Relaxed point defects in CaTi2O5 (Pmmn)

Each is one defect in a periodic cell, named by the atoms that it adds and removes. Nearby atoms may have rearranged, and its site needn't be the most stable one. Unless it was free, the lattice is the bulk crystal's, which may come from another functional.

One O vacancy (Ca12O59Ti24), loosely relaxed in r2SCAN:
95
Lattice="0 0 9.8044 10.8216 0 0 0 11.5994 0" pbc="T T T"
O 0.901 7.269 0.228
O 4.506 7.272 0.236
O 8.12 7.272 0.237
O 0.903 10.144 0.21
O 4.507 10.147 0.228
O 8.118 10.148 0.228
Ca 0.903 2.98 0.604
Ca 4.501 2.878 0.696
Ca 8.125 2.879 0.695
Ti 0.902 6.925 1.915
Ti 4.502 6.933 1.922
Ti 8.124 6.933 1.923
Ti 0.902 10.433 1.917
Ti 4.496 10.486 1.914
Ti 8.131 10.486 1.915
O 4.504 0.88 2.307
O 8.123 0.881 2.306
O 2.599 2.865 2.269
O 6.313 2.89 2.276
O 10.027 2.865 2.269
O 0.902 4.93 2.273
O 4.498 4.894 2.298
O 8.128 4.893 2.298
O 2.704 6.664 2.604
O 6.313 6.672 2.592
O 9.922 6.665 2.606
O 0.902 8.68 2.646
O 4.484 8.706 2.617
O 8.142 8.706 2.618
O 6.314 10.71 2.598
O 2.671 10.768 2.564
O 9.955 10.769 2.565
Ti 2.668 1.128 3.01
Ti 6.313 1.12 2.984
Ti 9.958 1.127 3.008
Ti 2.695 4.651 2.971
Ti 6.313 4.654 2.975
Ti 9.932 4.651 2.973
Ca 2.703 8.686 4.23
Ca 6.313 8.716 4.203
Ca 9.923 8.687 4.231
O 2.672 1.457 4.703
O 6.314 1.458 4.673
O 9.954 1.457 4.701
O 2.704 4.33 4.66
O 6.313 4.326 4.663
O 9.922 4.33 4.661
O 0.902 7.254 5.141
O 4.518 7.272 5.13
O 8.106 7.272 5.129
O 0.903 10.117 5.139
O 4.501 10.139 5.124
O 8.125 10.14 5.125
Ca 0.902 2.895 5.585
Ca 4.506 2.891 5.584
Ca 8.12 2.892 5.586
Ti 0.902 6.931 6.831
Ti 4.518 6.939 6.819
Ti 8.108 6.939 6.818
Ti 0.903 10.469 6.823
Ti 4.509 10.473 6.814
Ti 8.119 10.473 6.814
O 0.903 0.881 7.21
O 4.509 0.883 7.202
O 8.118 0.883 7.205
O 2.708 2.908 7.188
O 6.313 2.901 7.179
O 9.919 2.908 7.188
O 0.902 4.924 7.227
O 4.515 4.925 7.193
O 8.111 4.925 7.192
O 2.713 6.682 7.497
O 6.313 6.683 7.515
O 9.913 6.683 7.497
O 0.902 8.699 7.526
O 4.512 8.707 7.522
O 8.115 8.707 7.523
O 2.709 10.723 7.5
O 6.313 10.725 7.495
O 9.919 10.723 7.501
Ti 2.704 1.135 7.884
Ti 6.313 1.134 7.884
Ti 9.925 1.135 7.884
Ti 2.719 4.675 7.883
Ti 6.313 4.667 7.889
Ti 9.908 4.675 7.883
Ca 2.702 8.713 9.12
Ca 6.313 8.71 9.123
Ca 9.924 8.714 9.12
O 2.698 1.472 9.573
O 6.312 1.465 9.573
O 9.933 1.473 9.573
O 6.313 4.326 9.576
O 2.729 4.352 9.575
O 9.897 4.351 9.575

One O vacancy (Ca12O59Ti24, charge +1, atomic moments summing to 0.9 μB), loosely relaxed in r2SCAN:
95
Lattice="0 0 9.8044 10.8216 0 0 0 11.5994 0" pbc="T T T"
O 4.436 7.282 0.224
O 8.194 7.283 0.224
O 0.902 9.875 0.247
O 4.541 10.162 0.163
O 8.085 10.161 0.162
Ca 0.903 2.871 0.653
Ca 4.511 2.911 0.676
Ca 8.116 2.911 0.675
Ti 4.499 6.937 1.92
Ti 8.131 6.937 1.92
Ti 0.901 10.378 1.916
Ti 4.531 10.495 1.86
Ti 8.094 10.495 1.859
O 0.904 0.821 2.225
O 2.679 2.894 2.248
O 9.948 2.894 2.247
O 4.528 4.913 2.231
O 8.099 4.914 2.23
O 4.505 0.891 2.268
O 8.125 0.891 2.267
O 6.315 2.903 2.256
O 0.901 4.952 2.525
O 6.314 6.699 2.579
O 4.55 8.74 2.583
O 8.077 8.741 2.584
O 2.72 10.7 2.561
O 9.907 10.698 2.561
O 6.313 10.751 2.562
O 2.771 6.705 2.749
O 9.858 6.705 2.749
O 0.903 8.666 2.725
Ti 2.693 1.123 2.934
Ti 9.938 1.122 2.934
Ti 6.317 1.147 2.96
Ti 2.761 4.644 2.992
Ti 9.864 4.642 2.99
Ti 6.313 4.675 2.954
Ti 0.904 6.832 3.144
Ca 6.314 8.721 4.181
Ca 2.858 8.914 4.2
Ca 9.77 8.913 4.199
O 2.685 1.431 4.631
O 9.947 1.431 4.63
O 6.312 4.339 4.645
O 6.316 1.467 4.653
O 2.785 4.3 4.684
O 9.841 4.3 4.683
O 0.902 7.143 5
O 4.504 7.314 5.125
O 8.124 7.315 5.124
O 4.569 10.194 5.128
O 8.058 10.196 5.128
O 0.902 10.081 5.163
Ca 0.904 2.855 5.513
Ca 4.523 2.872 5.554
Ca 8.105 2.874 5.555
Ti 0.903 6.903 6.803
Ti 4.511 6.935 6.799
Ti 8.118 6.937 6.798
Ti 0.903 10.432 6.843
Ti 4.54 10.487 6.824
Ti 8.088 10.488 6.824
O 0.904 0.827 7.182
O 4.507 0.879 7.204
O 8.122 0.879 7.204
O 2.677 2.882 7.159
O 6.314 2.9 7.167
O 9.953 2.882 7.158
O 4.503 4.93 7.194
O 8.125 4.929 7.193
O 0.904 4.951 7.152
O 2.676 6.685 7.49
O 6.314 6.679 7.471
O 9.952 6.685 7.491
O 4.531 8.704 7.501
O 8.097 8.703 7.5
O 2.714 10.689 7.502
O 6.314 10.736 7.529
O 9.914 10.689 7.502
O 0.903 8.624 7.552
Ti 2.71 4.642 7.847
Ti 9.918 4.642 7.847
Ti 2.701 1.124 7.87
Ti 6.314 1.15 7.894
Ti 9.929 1.124 7.87
Ti 6.314 4.668 7.866
Ca 6.315 8.673 9.124
Ca 2.824 8.798 9.09
Ca 9.804 8.796 9.089
O 2.667 4.343 9.538
O 9.959 4.342 9.538
O 2.694 1.449 9.556
O 9.936 1.449 9.556
O 6.314 1.483 9.576
O 6.314 4.344 9.551

One O vacancy (Ca12O59Ti24, charge +2), loosely relaxed in r2SCAN:
95
Lattice="0 0 9.8044 10.8216 0 0 0 11.5994 0" pbc="T T T"
O 4.426 7.28 0.239
O 8.205 7.279 0.241
O 0.903 9.901 0.245
O 4.537 10.153 0.169
O 8.09 10.153 0.169
Ca 0.903 2.849 0.609
Ca 4.512 2.908 0.656
Ca 8.115 2.909 0.656
Ti 4.498 6.947 1.928
Ti 8.13 6.947 1.929
Ti 0.903 10.409 1.902
Ti 4.531 10.49 1.859
Ti 8.096 10.49 1.858
O 0.902 0.813 2.217
O 2.661 2.884 2.239
O 9.966 2.885 2.239
O 4.498 0.88 2.277
O 8.128 0.88 2.276
O 6.313 2.903 2.26
O 4.517 4.925 2.251
O 8.111 4.925 2.252
O 6.313 10.741 2.55
O 0.903 4.986 2.596
O 6.314 6.692 2.555
O 4.528 8.733 2.597
O 8.099 8.733 2.597
O 2.708 10.691 2.56
O 9.919 10.691 2.559
O 0.902 8.665 2.708
O 2.739 6.677 2.754
O 9.886 6.677 2.761
Ti 2.691 1.113 2.94
Ti 9.935 1.113 2.94
Ti 6.313 1.144 2.962
Ti 2.772 4.598 2.993
Ti 9.855 4.599 2.995
Ti 6.314 4.668 2.959
Ti 0.902 6.876 3.114
Ca 6.313 8.724 4.2
Ca 2.866 8.936 4.247
Ca 9.761 8.935 4.245
O 2.678 1.424 4.63
O 9.948 1.424 4.629
O 6.314 1.465 4.65
O 6.314 4.34 4.646
O 2.8 4.285 4.68
O 9.828 4.283 4.682
O 0.908 7.149 4.966
O 4.501 7.312 5.119
O 8.125 7.312 5.118
O 4.582 10.205 5.129
O 8.045 10.205 5.129
O 0.902 10.086 5.156
Ca 0.903 2.84 5.535
Ca 4.53 2.867 5.576
Ca 8.097 2.866 5.576
Ti 0.904 6.902 6.786
Ti 4.512 6.933 6.795
Ti 8.116 6.933 6.794
Ti 0.903 10.441 6.838
Ti 4.545 10.491 6.829
Ti 8.083 10.491 6.828
O 0.904 4.955 7.145
O 0.903 0.83 7.184
O 4.509 0.879 7.208
O 8.118 0.878 7.209
O 2.677 2.883 7.166
O 6.314 2.902 7.182
O 9.951 2.883 7.166
O 4.502 4.932 7.201
O 8.126 4.933 7.201
O 2.671 6.689 7.484
O 6.314 6.683 7.472
O 9.957 6.688 7.48
O 0.903 8.624 7.538
O 4.529 8.702 7.497
O 8.098 8.701 7.497
O 2.714 10.688 7.496
O 6.314 10.732 7.545
O 9.914 10.688 7.496
Ti 2.703 1.122 7.871
Ti 6.313 1.149 7.905
Ti 9.924 1.122 7.871
Ti 2.709 4.645 7.854
Ti 9.92 4.646 7.853
Ti 6.314 4.673 7.877
Ca 6.313 8.672 9.114
Ca 2.818 8.793 9.068
Ca 9.809 8.792 9.069
O 2.665 4.343 9.546
O 9.964 4.344 9.545
O 2.699 1.441 9.559
O 9.928 1.441 9.559
O 6.313 1.479 9.588
O 6.314 4.351 9.563

Al in place of one Ti atom (AlCa12O60Ti23, charge +1), loosely relaxed in r2SCAN:
96
Lattice="0 0 9.8044 10.8216 0 0 0 11.5994 0" pbc="T T T"
O 4.504 7.267 0.243
O 8.121 7.267 0.244
O 4.491 10.127 0.228
O 8.133 10.127 0.228
O 0.902 7.818 0.472
O 0.902 9.349 0.5
Ca 0.902 2.942 0.633
Ca 4.502 2.915 0.68
Ca 8.123 2.915 0.68
Ti 4.486 6.95 1.939
Ti 8.139 6.95 1.94
Ti 4.512 10.469 1.917
Ti 8.113 10.469 1.917
O 0.902 5.095 2.236
Al 0.902 6.982 2.204
Ti 0.902 10.314 2.185
O 0.902 0.781 2.302
O 4.49 0.888 2.285
O 8.135 0.889 2.285
O 2.635 2.926 2.264
O 6.313 2.924 2.262
O 9.99 2.926 2.263
O 4.49 4.941 2.316
O 8.136 4.941 2.316
O 2.674 6.747 2.611
O 6.312 6.685 2.595
O 9.951 6.746 2.611
O 4.531 8.72 2.638
O 8.095 8.72 2.638
O 2.7 10.693 2.641
O 6.313 10.747 2.565
O 9.925 10.693 2.641
O 0.902 8.677 2.904
Ti 2.691 1.157 2.959
Ti 6.312 1.156 2.953
Ti 9.934 1.157 2.959
Ti 2.685 4.706 2.963
Ti 6.313 4.691 2.983
Ti 9.942 4.706 2.963
Ca 6.313 8.706 4.224
Ca 2.783 8.671 4.306
Ca 9.842 8.671 4.307
O 2.7 1.485 4.646
O 6.313 1.474 4.64
O 9.925 1.485 4.645
O 2.676 4.352 4.649
O 9.951 4.353 4.648
O 6.313 4.342 4.666
O 0.902 7.233 5.137
O 4.535 7.241 5.118
O 8.09 7.241 5.118
O 4.523 10.144 5.139
O 8.102 10.144 5.139
O 0.902 10.164 5.127
Ca 0.902 2.908 5.554
Ca 4.507 2.899 5.561
Ca 8.118 2.898 5.561
Ti 0.901 6.926 6.821
Ti 4.528 6.902 6.804
Ti 8.096 6.903 6.805
Ti 0.901 10.457 6.819
Ti 4.521 10.474 6.826
Ti 8.104 10.474 6.826
O 0.901 0.849 7.203
O 4.505 0.874 7.204
O 8.119 0.875 7.204
O 2.693 2.89 7.169
O 6.312 2.885 7.161
O 9.932 2.89 7.168
O 0.902 4.931 7.21
O 4.509 4.903 7.178
O 8.116 4.903 7.178
O 6.312 6.648 7.508
O 2.716 6.682 7.508
O 9.909 6.682 7.508
O 0.901 8.689 7.543
O 4.556 8.683 7.491
O 8.069 8.683 7.491
O 2.707 10.696 7.53
O 6.312 10.728 7.521
O 9.917 10.696 7.53
Ti 2.704 1.128 7.878
Ti 6.312 1.134 7.893
Ti 9.92 1.128 7.878
Ti 6.312 4.642 7.874
Ti 2.712 4.655 7.862
Ti 9.913 4.655 7.862
Ca 2.84 8.649 9.04
Ca 9.785 8.649 9.04
Ca 6.313 8.68 9.135
O 2.68 1.449 9.57
O 9.945 1.449 9.57
O 6.312 1.473 9.58
O 2.706 4.347 9.554
O 6.313 4.322 9.562
O 9.919 4.347 9.554

Al in place of one Ti atom (AlCa12O60Ti23, atomic moments summing to 0.8 μB), loosely relaxed in r2SCAN:
96
Lattice="0 0 9.8044 10.8216 0 0 0 11.5994 0" pbc="T T T"
O 4.516 10.134 0.231
O 8.109 10.133 0.231
O 4.487 7.266 0.251
O 8.138 7.266 0.251
O 0.902 9.959 0.275
O 0.901 7.367 0.375
Ca 0.902 2.913 0.676
Ca 4.502 2.907 0.697
Ca 8.123 2.907 0.697
Ti 4.476 6.938 1.943
Ti 8.149 6.938 1.943
Ti 4.511 10.469 1.92
Ti 8.114 10.469 1.92
Ti 0.902 10.37 1.961
Al 0.902 6.915 2.145
O 0.902 0.835 2.296
O 4.5 0.891 2.295
O 8.124 0.891 2.295
O 2.666 2.909 2.279
O 6.313 2.914 2.274
O 9.96 2.909 2.279
O 4.497 4.925 2.319
O 8.128 4.925 2.319
O 0.902 5.021 2.285
O 2.673 6.701 2.626
O 6.313 6.677 2.599
O 9.953 6.701 2.626
O 4.525 8.71 2.634
O 8.1 8.709 2.634
O 2.709 10.706 2.603
O 6.313 10.739 2.6
O 9.917 10.706 2.603
O 0.902 8.65 2.698
Ti 2.691 1.13 2.974
Ti 6.312 1.146 2.974
Ti 9.934 1.13 2.974
Ti 2.695 4.682 2.984
Ti 6.313 4.684 2.989
Ti 9.931 4.682 2.984
Ca 2.719 8.696 4.227
Ca 6.313 8.699 4.221
Ca 9.907 8.695 4.227
O 2.701 1.465 4.663
O 6.313 1.472 4.663
O 9.924 1.465 4.663
O 2.687 4.337 4.673
O 6.313 4.339 4.675
O 9.939 4.336 4.673
O 0.902 7.25 5.132
O 4.511 7.261 5.14
O 8.114 7.261 5.14
O 0.902 10.133 5.138
O 4.516 10.134 5.14
O 8.109 10.134 5.14
Ca 0.902 2.891 5.576
Ca 4.505 2.898 5.575
Ca 8.119 2.897 5.575
Ti 0.901 6.927 6.818
Ti 4.511 6.927 6.827
Ti 8.113 6.927 6.827
Ti 0.902 10.455 6.825
Ti 4.514 10.464 6.827
Ti 8.111 10.464 6.827
O 0.901 0.868 7.209
O 4.509 0.876 7.206
O 8.116 0.876 7.206
O 2.703 2.894 7.176
O 6.312 2.895 7.173
O 9.921 2.894 7.176
O 0.902 4.919 7.209
O 4.507 4.915 7.199
O 8.117 4.915 7.199
O 2.703 6.677 7.52
O 6.312 6.669 7.512
O 9.922 6.677 7.52
O 0.901 8.686 7.533
O 4.52 8.694 7.529
O 8.104 8.694 7.529
O 2.706 10.713 7.513
O 6.312 10.723 7.515
O 9.918 10.713 7.513
Ti 2.706 1.129 7.886
Ti 6.312 1.134 7.892
Ti 9.918 1.129 7.887
Ti 2.706 4.658 7.879
Ti 6.312 4.657 7.883
Ti 9.919 4.658 7.879
Ca 2.736 8.701 9.116
Ca 6.313 8.683 9.142
Ca 9.889 8.701 9.116
O 2.701 1.465 9.575
O 6.313 1.473 9.579
O 9.924 1.465 9.575
O 2.699 4.341 9.571
O 6.313 4.328 9.571
O 9.927 4.341 9.571

Al in place of one Ti atom (AlCa24O120Ti47, charge -1), relaxed in r2SCAN:
192
Lattice="-10.8216 0 -9.8044 -10.8216 0 9.8044 0 11.5994 -9.8044" pbc="T T T"
Ti -9.92 10.46 -17.669
O -11.722 10.723 -16.992
Ca -11.721 8.691 -15.368
O -9.92 7.25 -14.457
O -9.919 10.131 -14.473
O -13.52 10.117 -14.449
Ti -13.531 6.926 -12.78
Ti -9.92 6.921 -12.764
Ti -13.517 10.445 -12.759
Ti -6.322 10.446 -12.759
Ti -17.131 10.452 -12.772
Ti -9.92 10.462 -12.78
O -9.92 4.895 -12.392
O -11.732 6.652 -12.121
O -8.108 6.652 -12.122
O -13.52 8.681 -12.064
O -9.92 8.695 -12.105
O -6.319 8.68 -12.064
O -15.326 10.71 -12.085
O -11.717 10.727 -12.1
O -8.122 10.727 -12.099
O -4.514 10.711 -12.084
Ti -11.728 4.655 -11.721
Ca -15.312 8.684 -10.465
Ca -4.527 8.684 -10.465
Ca -11.644 8.601 -10.418
Ca -8.195 8.6 -10.418
O -11.722 1.461 -10.032
O -11.752 4.304 -10.038
O -8.088 4.305 -10.038
O -13.533 7.245 -9.559
O -6.307 7.244 -9.559
O -9.919 7.273 -9.623
O -17.132 10.123 -9.554
O -13.525 10.12 -9.556
O -6.314 10.119 -9.555
O -2.707 10.123 -9.555
O -9.919 10.156 -9.56
O -17.128 7.263 -9.548
Ca -13.521 2.899 -9.11
Ca -9.92 2.927 -9.119
Ti -17.123 6.929 -7.86
Ti -13.485 6.925 -7.869
Al -9.92 6.926 -7.937
Ti -6.355 6.925 -7.87
Ti -2.717 6.929 -7.86
Ti -9.92 10.4 -7.858
Ti -17.136 10.462 -7.867
Ti -13.526 10.457 -7.871
Ti -6.313 10.457 -7.87
Ti -2.703 10.462 -7.868
O -9.92 4.975 -7.556
O -13.524 0.882 -7.502
O -9.92 0.875 -7.506
O -15.325 2.901 -7.522
O -11.705 2.909 -7.526
O -8.135 2.909 -7.526
O -17.128 4.915 -7.492
O -13.513 4.918 -7.485
O -6.327 4.918 -7.485
O -18.936 6.669 -7.186
O -15.32 6.673 -7.183
O -11.672 6.692 -7.24
O -8.168 6.692 -7.24
O -4.52 6.673 -7.183
O -20.741 8.692 -7.159
O -17.137 8.698 -7.159
O -13.538 8.694 -7.163
O -9.92 8.655 -7.197
O -6.301 8.694 -7.163
O -2.703 8.697 -7.159
O -18.939 10.723 -7.187
O -15.337 10.721 -7.184
O -11.734 10.713 -7.178
O -8.105 10.713 -7.177
O -4.502 10.721 -7.184
Ti -11.719 1.147 -6.825
Ti -8.121 1.147 -6.825
Ti -15.318 4.669 -6.812
Ti -11.69 4.697 -6.83
Ti -8.149 4.697 -6.83
Ti -4.522 4.669 -6.812
Ca -18.94 8.691 -5.563
Ca -15.326 8.692 -5.572
Ca -11.698 8.659 -5.615
Ca -8.142 8.659 -5.615
Ca -4.513 8.692 -5.572
O -15.326 1.469 -5.131
O -11.72 1.48 -5.136
O -8.119 1.48 -5.136
O -4.514 1.469 -5.131
O -18.934 4.322 -5.128
O -15.322 4.329 -5.125
O -11.692 4.347 -5.138
O -8.147 4.347 -5.138
O -4.518 4.329 -5.125
O -17.127 7.262 -4.665
O -13.523 7.256 -4.655
O -6.317 7.256 -4.655
O -2.713 7.261 -4.665
O -13.531 10.117 -4.652
O -9.92 10.114 -4.655
O -6.308 10.116 -4.653
O -9.92 7.261 -4.631
O -17.141 10.116 -4.645
Ca -17.13 2.893 -4.216
Ca -13.514 2.908 -4.223
Ca -9.92 2.911 -4.218
Ca -6.326 2.908 -4.223
Ca -2.71 2.893 -4.216
Ti -17.13 6.926 -2.976
Ti -13.526 6.929 -2.967
Ti -6.314 6.929 -2.967
Ti -13.53 10.452 -2.967
Ti -9.92 10.453 -2.971
Ti -9.92 6.931 -2.949
O -17.131 0.87 -2.597
O -13.526 0.871 -2.594
O -9.92 0.885 -2.597
O -6.314 0.871 -2.594
O -2.709 0.87 -2.597
O -18.933 2.887 -2.628
O -15.323 2.891 -2.625
O -11.726 2.9 -2.622
O -8.114 2.9 -2.622
O -4.516 2.891 -2.625
O -0.907 2.887 -2.627
O -17.126 4.906 -2.603
O -13.523 4.914 -2.597
O -9.92 4.916 -2.58
O -6.316 4.914 -2.598
O -2.714 4.906 -2.603
O -15.328 6.667 -2.286
O -11.727 6.673 -2.271
O -8.113 6.673 -2.27
O -4.512 6.667 -2.286
O -13.531 8.69 -2.253
O -6.308 8.69 -2.253
O -11.725 10.711 -2.285
O -8.114 10.712 -2.285
O -9.92 8.697 -2.243
Ti -18.937 1.127 -1.915
Ti -15.327 1.126 -1.915
Ti -11.723 1.13 -1.914
Ti -8.117 1.13 -1.914
Ti -4.513 1.127 -1.915
Ti -18.934 4.655 -1.916
Ti -15.327 4.654 -1.916
Ti -11.723 4.658 -1.905
Ti -8.116 4.658 -1.905
Ti -4.512 4.654 -1.916
Ca -11.729 8.693 -0.66
Ca -8.11 8.694 -0.66
O -18.94 1.461 -0.227
O -15.331 1.464 -0.227
O -11.727 1.475 -0.227
O -8.113 1.474 -0.227
O -4.509 1.464 -0.227
O -15.328 4.319 -0.227
O -11.725 4.323 -0.217
O -8.114 4.323 -0.217
O -4.512 4.319 -0.228
O -13.534 7.262 0.256
O -9.92 7.261 0.251
O -9.92 10.121 0.253
Ca -17.14 2.9 0.695
Ca -13.529 2.893 0.696
Ca -9.92 2.883 0.699
Ca -6.311 2.893 0.696
Ti -9.92 6.928 1.939
O -17.138 0.882 2.303
O -13.529 0.88 2.306
O -9.92 0.869 2.329
O -6.311 0.88 2.306
O -15.337 2.901 2.282
O -11.724 2.891 2.285
O -8.115 2.891 2.285
O -13.533 4.915 2.312
O -9.92 4.914 2.312
O -11.726 6.669 2.617
Ti -15.332 1.134 2.985
Ti -11.719 1.118 2.995
Ti -8.121 1.118 2.995
Ti -4.509 1.134 2.985
Ti -11.727 4.655 2.988
Ti -8.113 4.655 2.989
O -11.726 1.461 4.683
O -8.114 1.461 4.683
O -11.726 4.322 4.676
Ca -9.92 2.891 5.591
O -9.92 0.87 7.207
Ti -11.725 1.126 7.89

Bi in place of one Ti atom (BiCa12O60Ti23, charge +1), loosely relaxed in r2SCAN:
96
Lattice="0 0 9.8044 10.8216 0 0 0 11.5994 0" pbc="T T T"
O 4.466 7.273 0.226
O 8.158 7.273 0.225
O 0.902 10.136 0.221
O 4.522 10.148 0.215
O 8.106 10.149 0.214
Ca 0.903 2.852 0.684
Ca 4.518 2.888 0.692
Ca 8.109 2.887 0.692
Bi 0.903 6.867 1.739
Ti 4.535 6.938 1.909
Ti 8.092 6.938 1.908
Ti 0.903 10.502 1.899
Ti 4.516 10.469 1.906
Ti 8.113 10.469 1.906
O 0.903 0.875 2.32
O 4.51 0.868 2.329
O 8.117 0.868 2.329
O 2.71 2.868 2.306
O 6.313 2.889 2.312
O 9.916 2.868 2.304
O 0.903 4.828 2.326
O 4.516 4.91 2.335
O 8.111 4.91 2.335
O 6.313 6.672 2.576
O 0.904 8.721 2.642
O 4.497 8.693 2.604
O 8.13 8.693 2.603
O 2.705 10.713 2.59
O 6.314 10.708 2.595
O 9.923 10.713 2.589
O 2.738 6.631 2.665
O 9.888 6.629 2.661
Ti 2.712 1.096 3.025
Ti 6.314 1.118 3.015
Ti 9.915 1.096 3.024
Ti 2.763 4.584 3.036
Ti 6.314 4.644 3.018
Ti 9.864 4.584 3.035
Ca 6.314 8.707 4.212
Ca 2.722 8.713 4.252
Ca 9.905 8.713 4.251
O 2.705 1.431 4.71
O 6.314 1.447 4.703
O 9.923 1.431 4.71
O 2.748 4.278 4.72
O 6.313 4.321 4.705
O 9.88 4.278 4.719
O 0.901 7.262 5.124
O 4.528 7.257 5.107
O 8.1 7.257 5.108
O 0.903 10.165 5.079
O 4.517 10.155 5.096
O 8.11 10.154 5.096
Ca 0.903 2.877 5.639
Ca 4.524 2.878 5.64
Ca 8.104 2.879 5.64
Ti 0.902 6.942 6.815
Ti 4.522 6.928 6.799
Ti 8.105 6.928 6.799
Ti 0.903 10.501 6.768
Ti 4.522 10.49 6.785
Ti 8.106 10.49 6.784
O 0.903 0.892 7.218
O 4.513 0.891 7.218
O 8.114 0.891 7.218
O 2.706 2.911 7.23
O 6.314 2.904 7.23
O 9.922 2.911 7.23
O 0.903 4.933 7.215
O 4.513 4.925 7.236
O 8.115 4.925 7.235
O 2.72 6.692 7.46
O 6.314 6.685 7.518
O 9.907 6.691 7.462
O 0.903 8.738 7.461
O 4.53 8.716 7.478
O 8.098 8.716 7.477
O 2.711 10.731 7.466
O 6.314 10.735 7.487
O 9.917 10.732 7.466
Ti 2.712 1.138 7.903
Ti 6.314 1.135 7.917
Ti 9.916 1.138 7.903
Ti 2.703 4.689 7.911
Ti 6.314 4.678 7.924
Ti 9.925 4.689 7.912
Ca 2.746 8.798 9.014
Ca 9.882 8.799 9.014
Ca 6.314 8.717 9.088
O 2.712 1.456 9.596
O 6.314 1.46 9.608
O 9.915 1.456 9.596
O 6.314 4.345 9.614
O 2.675 4.379 9.612
O 9.952 4.378 9.613
O 0.904 7.304 9.616

Bi in place of one Ti atom (BiCa12O60Ti23, atomic moments summing to 0.9 μB), loosely relaxed in r2SCAN:
96
Lattice="0 0 9.8044 10.8216 0 0 0 11.5994 0" pbc="T T T"
O 4.425 7.267 0.223
O 8.201 7.268 0.222
O 4.536 10.149 0.231
O 8.091 10.149 0.231
O 0.903 10.187 0.218
Ca 4.518 2.872 0.718
Ca 8.108 2.872 0.718
Ca 0.903 2.832 0.757
Bi 0.903 6.775 1.544
Ti 4.513 6.9 1.906
Ti 8.114 6.9 1.906
Ti 4.516 10.442 1.932
Ti 8.113 10.442 1.932
Ti 0.904 10.46 1.92
O 2.768 2.836 2.328
O 9.859 2.836 2.327
O 6.313 2.851 2.318
O 4.524 4.87 2.3
O 8.102 4.87 2.3
O 4.52 0.834 2.355
O 8.108 0.834 2.355
O 0.903 0.872 2.371
O 0.903 4.69 2.444
O 6.314 6.646 2.566
O 0.904 8.682 2.557
O 4.502 8.664 2.609
O 8.125 8.664 2.609
O 2.711 10.698 2.598
O 6.314 10.679 2.626
O 9.918 10.698 2.597
O 2.756 6.59 2.678
O 9.871 6.589 2.678
Ti 6.314 1.093 3.041
Ti 6.314 4.627 2.995
Ti 2.717 1.086 3.054
Ti 9.911 1.087 3.054
Ti 2.75 4.59 3.058
Ti 9.877 4.59 3.058
Ca 2.686 8.635 4.198
Ca 9.941 8.635 4.198
Ca 6.314 8.675 4.2
O 2.708 1.43 4.743
O 6.314 1.44 4.729
O 9.92 1.43 4.742
O 2.77 4.285 4.747
O 6.314 4.315 4.69
O 9.858 4.285 4.747
O 0.903 10.181 5.01
O 4.548 7.252 5.126
O 8.079 7.252 5.126
O 4.51 10.147 5.07
O 8.117 10.147 5.07
O 0.902 7.273 5.181
Ca 0.903 2.915 5.636
Ca 4.529 2.899 5.641
Ca 8.098 2.899 5.641
Ti 0.903 10.556 6.693
Ti 4.53 6.943 6.82
Ti 8.097 6.943 6.82
Ti 4.52 10.503 6.751
Ti 8.108 10.503 6.751
Ti 0.902 6.987 6.883
O 0.903 0.936 7.198
O 4.513 0.91 7.208
O 8.114 0.91 7.209
O 2.713 2.941 7.238
O 6.313 2.921 7.236
O 9.915 2.941 7.238
O 0.903 4.956 7.244
O 4.519 4.938 7.265
O 8.108 4.938 7.264
O 0.903 8.823 7.396
O 2.709 10.77 7.423
O 9.918 10.77 7.423
O 2.737 6.702 7.451
O 9.89 6.702 7.452
O 4.535 8.744 7.477
O 8.093 8.744 7.477
O 6.314 10.755 7.452
O 6.313 6.7 7.563
Ti 6.313 1.145 7.905
Ti 2.712 1.165 7.892
Ti 9.915 1.165 7.892
Ti 2.7 4.71 7.932
Ti 9.928 4.711 7.932
Ti 6.314 4.686 7.952
Ca 2.741 8.875 9.005
Ca 9.886 8.875 9.005
Ca 6.313 8.726 9.103
O 0.902 7.416 9.36
O 2.711 1.467 9.588
O 6.313 1.454 9.598
O 9.916 1.467 9.588
O 6.314 4.336 9.639
O 2.645 4.402 9.636
O 9.983 4.402 9.636
